Relaxed structures: Fe2CoGe

In Fe2CoGe, one Co atom in 8 was replaced by Mg, Mo or Bi. All runs used one cell of 32 atoms, in which the atoms and the lattice relaxed.

Mg substituting for Co in Fe2CoGe (F-43m), 1 in 8, spin-polarized, relaxed in PBEsol:
{"group": "F-43m", "cell": {"a": 11.329}, "sites": [["Co", "4c", 0.25, 0.25, 0.25], ["Co", "24f", 0, 0, 0.2508], ["Fe", "4a", 0, 0, 0], ["Fe", "4b", 0, 0, 0.5], ["Fe", "16e", 0.1224, 0.1224, 0.6224], ["Fe", "16e", 0.1255, 0.1255, 0.1255], ["Fe", "24g", 0.001, 0.25, 0.75], ["Ge", "16e", 0.1204, 0.1204, 0.8796], ["Ge", "16e", 0.1254, 0.1254, 0.3746], ["Mg", "4d", 0.25, 0.25, 0.75]]}

Mg substituting for Co in Fe2CoGe (F-43m), 1 in 8, spin-polarized, relaxed in r2SCAN:
{"group": "F-43m", "cell": {"a": 11.482}, "sites": [["Co", "4c", 0.25, 0.25, 0.25], ["Co", "24f", 0, 0, 0.2511], ["Fe", "4a", 0, 0, 0], ["Fe", "4b", 0, 0, 0.5], ["Fe", "16e", 0.1203, 0.1203, 0.6203], ["Fe", "16e", 0.1254, 0.1254, 0.1254], ["Fe", "24g", 0.003, 0.25, 0.75], ["Ge", "16e", 0.1191, 0.1191, 0.8809], ["Ge", "16e", 0.1273, 0.1273, 0.3727], ["Mg", "4d", 0.25, 0.25, 0.75]]}

Mo substituting for Co in Fe2CoGe (F-43m), 1 in 8, spin-polarized, relaxed in PBEsol:
{"group": "F-43m", "cell": {"a": 11.324}, "sites": [["Co", "4c", 0.25, 0.25, 0.25], ["Co", "24f", 0, 0, 0.2515], ["Fe", "4a", 0, 0, 0], ["Fe", "4b", 0, 0, 0.5], ["Fe", "16e", 0.1232, 0.1232, 0.6232], ["Fe", "16e", 0.1257, 0.1257, 0.1257], ["Fe", "24g", 0.001, 0.25, 0.25], ["Ge", "16e", 0.1201, 0.1201, 0.8799], ["Ge", "16e", 0.1249, 0.1249, 0.3751], ["Mo", "4d", 0.25, 0.25, 0.75]]}

Mo substituting for Co in Fe2CoGe (F-43m), 1 in 8, spin-polarized, relaxed in r2SCAN:
{"group": "F-43m", "cell": {"a": 11.465}, "sites": [["Co", "4c", 0.25, 0.25, 0.25], ["Co", "24f", 0, 0, 0.252], ["Fe", "4a", 0, 0, 0], ["Fe", "4b", 0, 0, 0.5], ["Fe", "16e", 0.1216, 0.1216, 0.6216], ["Fe", "16e", 0.1252, 0.1252, 0.1252], ["Fe", "24g", 0.0016, 0.25, 0.75], ["Ge", "16e", 0.1202, 0.1202, 0.8798], ["Ge", "16e", 0.1253, 0.1253, 0.3747], ["Mo", "4d", 0.25, 0.25, 0.75]]}

Bi substituting for Co in Fe2CoGe (F-43m), 1 in 8, spin-polarized, relaxed in PBEsol:
{"group": "F-43m", "cell": {"a": 11.471}, "sites": [["Bi", "4d", 0.25, 0.25, 0.75], ["Co", "4c", 0.25, 0.25, 0.25], ["Co", "24f", 0, 0, 0.2511], ["Fe", "4a", 0, 0, 0], ["Fe", "4b", 0, 0, 0.5], ["Fe", "16e", 0.119, 0.119, 0.619], ["Fe", "16e", 0.1273, 0.1273, 0.1273], ["Fe", "24g", 0.001, 0.25, 0.75], ["Ge", "16e", 0.1127, 0.1127, 0.8873], ["Ge", "16e", 0.1255, 0.1255, 0.3745]]}

Bi substituting for Co in Fe2CoGe (F-43m), 1 in 8, spin-polarized, relaxed in r2SCAN:
{"group": "F-43m", "cell": {"a": 11.629}, "sites": [["Bi", "4d", 0.25, 0.25, 0.75], ["Co", "4c", 0.25, 0.25, 0.25], ["Co", "24f", 0, 0, 0.2509], ["Fe", "4a", 0, 0, 0], ["Fe", "4b", 0, 0, 0.5], ["Fe", "16e", 0.1172, 0.1172, 0.6172], ["Fe", "16e", 0.127, 0.127, 0.127], ["Fe", "24g", 0.003, 0.25, 0.75], ["Ge", "16e", 0.1117, 0.1117, 0.8883], ["Ge", "16e", 0.1269, 0.1269, 0.3731]]}
